Relaxed crystal structures

Li7Fe6O12F (R-3), relaxed in r2SCAN+U:
{"group": "R-3", "cell": {"a": 10.562, "c": 7.172}, "sites": [["Li", "3b", 0, 0, 0.5], ["Li", "18f", 0.171, 0.1228, 0.1703], ["Fe", "18f", 0.3521, 0.2505, 0.8456], ["F", "3a", 0, 0, 0], ["O", "18f", 0.0521, 0.1894, 0.3388], ["O", "18f", 0.307, 0.072, 0.9902]]}
